Relaxed structures: Pm-3m Ca3SnO(110) on F-43m CdS(110)

3 cells of Ca3SnO(110) on 4 of CdS(110), with [1-11] along [1-10]; the film is strained by −0.5% and −0.5% in the plane and +0.3% along its normal. The learned potential PET-MAD placed the film on the substrate, for up to three pairs of terminations. DFT then relaxed up to 6 Å on each side of the interface, with the rest of the substrate held and the rest of the film rigid, and the same atoms of each slab alone.

The interface (63 Ca, 44 Cd, 21 O, 44 S and 21 Sn atoms), relaxed in r2SCAN+rVV10:
193
Lattice="8.2902 0 0 0 11.7241 0 0 0 60.48" pbc="T T F"
S 2.08 1.59 7.618
S 6.225 1.59 7.618
S 2.08 7.452 7.618
S 6.225 7.452 7.618
Cd 0.007 0.443 8.267
Cd 4.152 0.443 8.267
Cd 0.007 6.305 8.267
Cd 4.152 6.305 8.267
Cd 2.078 2.964 9.715
Cd 6.223 2.964 9.715
Cd 2.078 8.827 9.715
Cd 6.223 8.827 9.715
S 0.005 4.418 9.884
S 4.151 4.418 9.884
S 0.005 10.28 9.884
S 4.151 10.28 9.884
Cd 0.003 0.048 11.949
Cd 4.149 0.048 11.949
S 2.076 1.511 11.855
S 6.221 1.511 11.855
Cd 0.003 5.91 11.949
Cd 4.149 5.91 11.949
S 2.076 7.373 11.855
S 6.221 7.373 11.855
Cd 2.072 2.931 13.96
Cd 6.218 2.931 13.96
S 0 4.396 13.96
S 4.145 4.396 13.96
Cd 2.072 8.793 13.96
Cd 6.218 8.793 13.96
S 0 10.258 13.96
S 4.145 10.258 13.96
Cd 0 0 16.032
Cd 4.145 0 16.032
S 2.072 1.466 16.032
S 6.218 1.466 16.032
Cd 0 5.862 16.032
Cd 4.145 5.862 16.032
S 2.072 7.327 16.032
S 6.218 7.327 16.032
Cd 2.072 2.931 18.105
Cd 6.218 2.931 18.105
S 0 4.396 18.105
S 4.145 4.396 18.105
Cd 2.072 8.793 18.105
Cd 6.218 8.793 18.105
S 0 10.258 18.105
S 4.145 10.258 18.105
Cd 0 0 20.177
Cd 4.145 0 20.177
S 2.072 1.466 20.177
S 6.218 1.466 20.177
Cd 0 5.862 20.177
Cd 4.145 5.862 20.177
S 2.072 7.327 20.177
S 6.218 7.327 20.177
Cd 2.072 2.931 22.25
Cd 6.218 2.931 22.25
S 0 4.396 22.25
S 4.145 4.396 22.25
Cd 2.072 8.793 22.25
Cd 6.218 8.793 22.25
S 0 10.258 22.25
S 4.145 10.258 22.25
S 6.221 1.269 24.196
S 2.023 7.264 24.232
S 2.144 1.48 24.334
Cd 8.224 5.826 24.338
Cd 4.122 5.857 24.317
S 6.193 7.345 24.281
Cd 0.114 11.704 24.356
Cd 4.112 11.588 24.453
Cd 6.072 2.805 26.146
Cd 2.059 3.203 26.211
Cd 6.413 8.864 26.191
S 8.078 4.354 26.338
S 4.237 4.513 26.387
Cd 2.015 8.502 26.377
S 0.205 10.378 26.559
S 4.094 10.162 26.673
S 1.961 6.514 28.115
S 5.789 1.748 28.396
Cd 2.106 11.309 28.415
S 2.108 2.128 28.478
S 6.686 7.994 28.542
Cd 7.406 5.239 28.685
Ca 6.085 10.951 28.811
Cd 4.125 7.935 28.939
Ca 3.738 4.424 29.179
Ca 0.96 8.435 29.671
Cd 8.128 1.87 29.784
Ca 4.03 1.553 30.631
Sn 6.728 3.874 31.136
Sn 1.027 11.231 31.068
O 5.394 11.252 31.058
O 2.747 3.708 31.19
Ca 1.255 5.54 31.204
Ca 6.546 9.151 31.32
O 8.221 7.519 31.427
Sn 3.822 7.456 31.547
Ca 6.703 0.632 32.634
Ca 3.894 10.477 32.64
Ca 1.358 2.606 32.662
Ca 4.061 4.516 32.799
Ca 6.813 6.488 32.87
Ca 1.185 8.458 33.01
Sn 4.063 1.645 34.445
O 8.196 1.665 34.428
Ca 6.856 3.604 34.518
Ca 1.264 11.467 34.543
Sn 1.306 5.545 34.584
O 5.454 5.56 34.573
Ca 4.067 7.556 34.587
O 2.634 9.53 34.571
Sn 6.793 9.521 34.565
Ca 6.825 0.703 36.21
Ca 1.299 2.657 36.21
Ca 4.062 4.611 36.21
Ca 6.825 6.565 36.21
Ca 1.299 8.519 36.21
Ca 4.062 10.473 36.21
Ca 4.062 1.68 37.916
O 2.68 3.634 37.916
Sn 6.825 3.634 37.916
Ca 1.299 5.588 37.916
Sn 4.062 7.542 37.916
O 8.207 7.542 37.916
Ca 6.825 9.496 37.916
Sn 1.299 11.45 37.916
O 5.444 11.45 37.916
Ca 6.825 0.703 39.621
Ca 1.299 2.657 39.621
Ca 4.062 4.611 39.621
Ca 6.825 6.565 39.621
Ca 1.299 8.519 39.621
Ca 4.062 10.473 39.621
Sn 4.062 1.68 41.327
O 8.207 1.68 41.327
Ca 6.825 3.634 41.327
Sn 1.299 5.588 41.327
O 5.444 5.588 41.327
Ca 4.062 7.542 41.327
O 2.68 9.496 41.327
Sn 6.825 9.496 41.327
Ca 1.299 11.45 41.327
Ca 6.825 0.703 43.033
Ca 1.299 2.657 43.033
Ca 4.062 4.611 43.033
Ca 6.825 6.565 43.033
Ca 1.299 8.519 43.033
Ca 4.062 10.473 43.033
Ca 4.062 1.68 44.739
O 2.68 3.634 44.739
Sn 6.825 3.634 44.739
Ca 1.299 5.588 44.739
Sn 4.062 7.542 44.739
O 8.207 7.542 44.739
Ca 6.825 9.496 44.739
Sn 1.299 11.45 44.739
O 5.444 11.45 44.739
Ca 6.825 0.703 46.445
Ca 1.299 2.657 46.445
Ca 4.062 4.611 46.445
Ca 6.825 6.565 46.445
Ca 1.299 8.519 46.445
Ca 4.062 10.473 46.445
Sn 4.033 1.662 48.119
O 8.209 1.68 48.108
Ca 6.855 3.653 48.138
Sn 1.269 5.57 48.119
O 5.446 5.588 48.108
Ca 4.092 7.561 48.138
O 2.682 9.496 48.108
Sn 6.796 9.478 48.119
Ca 1.329 11.469 48.138
Ca 6.766 0.659 49.708
Ca 4.002 4.568 49.708
Ca 1.239 8.476 49.708
Ca 1.242 2.615 50.034
Ca 6.769 6.523 50.034
Ca 4.005 10.431 50.034
Sn 6.78 3.601 51.484
O 2.845 3.753 51.539
Sn 4.017 7.509 51.484
O 0.082 7.661 51.539
Sn 1.253 11.417 51.484
O 5.608 11.569 51.539
Ca 3.989 1.628 51.593
Ca 1.225 5.536 51.593
Ca 6.752 9.444 51.593
Ca 7.112 0.908 52.895
Ca 4.348 4.816 52.895
Ca 1.585 8.725 52.895

The strained slab of Pm-3m Ca3SnO(110) alone (63 Ca, 21 O and 21 Sn atoms), relaxed in r2SCAN+rVV10:
105
Lattice="8.2902 0 0 0 11.7241 0 0 0 38.4" pbc="T T F"
Ca 7.101 0.876 7.649
Ca 4.335 4.783 7.649
Ca 1.572 8.691 7.649
Ca 3.979 1.597 8.963
O 2.84 3.727 9.006
Ca 1.216 5.507 8.964
O 0.076 7.635 9.006
Ca 6.741 9.415 8.963
O 5.604 11.543 9.005
Sn 6.767 3.571 9.055
Sn 4.003 7.479 9.055
Sn 1.24 11.387 9.055
Ca 1.238 2.592 10.505
Ca 6.764 6.5 10.506
Ca 4 10.408 10.509
Ca 6.75 0.628 10.821
Ca 3.987 4.535 10.821
Ca 1.222 8.445 10.821
Sn 4.013 1.623 12.383
O 8.192 1.647 12.41
Ca 6.832 3.616 12.397
Sn 1.25 5.532 12.383
O 5.429 5.555 12.409
Ca 4.067 7.523 12.397
Sn 6.776 9.44 12.384
O 2.665 9.463 12.409
Ca 1.304 11.432 12.398
Ca 6.811 0.669 14.083
Ca 1.284 2.623 14.083
Ca 4.047 4.577 14.083
Ca 6.811 6.531 14.083
Ca 1.284 8.485 14.083
Ca 4.047 10.439 14.083
Ca 4.047 1.646 15.789
O 2.666 3.6 15.789
Sn 6.811 3.6 15.789
Ca 1.284 5.554 15.789
Sn 4.047 7.508 15.789
O 8.192 7.508 15.789
Ca 6.811 9.462 15.789
Sn 1.284 11.416 15.789
O 5.429 11.416 15.789
Ca 6.811 0.669 17.495
Ca 1.284 2.623 17.495
Ca 4.047 4.577 17.495
Ca 6.811 6.531 17.495
Ca 1.284 8.485 17.495
Ca 4.047 10.439 17.495
Sn 4.047 1.646 19.201
O 8.192 1.646 19.201
Ca 6.811 3.6 19.201
Sn 1.284 5.554 19.201
O 5.429 5.554 19.201
Ca 4.047 7.508 19.201
O 2.666 9.462 19.201
Sn 6.811 9.462 19.201
Ca 1.284 11.416 19.201
Ca 6.811 0.669 20.907
Ca 1.284 2.623 20.907
Ca 4.047 4.577 20.907
Ca 6.811 6.531 20.907
Ca 1.284 8.485 20.907
Ca 4.047 10.439 20.907
Ca 4.047 1.646 22.613
O 2.666 3.6 22.613
Sn 6.811 3.6 22.613
Ca 1.284 5.554 22.613
Sn 4.047 7.508 22.613
O 8.192 7.508 22.613
Ca 6.811 9.462 22.613
Sn 1.284 11.416 22.613
O 5.429 11.416 22.613
Ca 6.811 0.669 24.319
Ca 1.284 2.623 24.319
Ca 4.047 4.577 24.319
Ca 6.811 6.531 24.319
Ca 1.284 8.485 24.319
Ca 4.047 10.439 24.319
Sn 4.018 1.628 25.993
O 8.194 1.647 25.982
Ca 6.841 3.62 26.012
Sn 1.254 5.536 25.993
O 5.431 5.555 25.982
Ca 4.077 7.528 26.012
Sn 6.781 9.444 25.993
O 2.667 9.463 25.982
Ca 1.314 11.436 26.012
Ca 6.751 0.626 27.581
Ca 3.987 4.534 27.581
Ca 1.224 8.442 27.581
Ca 1.227 2.582 27.907
Ca 6.754 6.49 27.907
Ca 3.991 10.398 27.907
Sn 6.765 3.568 29.358
O 2.83 3.72 29.413
Sn 4.002 7.476 29.358
O 0.067 7.628 29.413
Sn 1.239 11.384 29.358
O 5.594 11.536 29.413
Ca 3.974 1.595 29.467
Ca 1.211 5.503 29.467
Ca 6.737 9.411 29.467
Ca 7.097 0.875 30.769
Ca 4.334 4.783 30.769
Ca 1.57 8.691 30.769
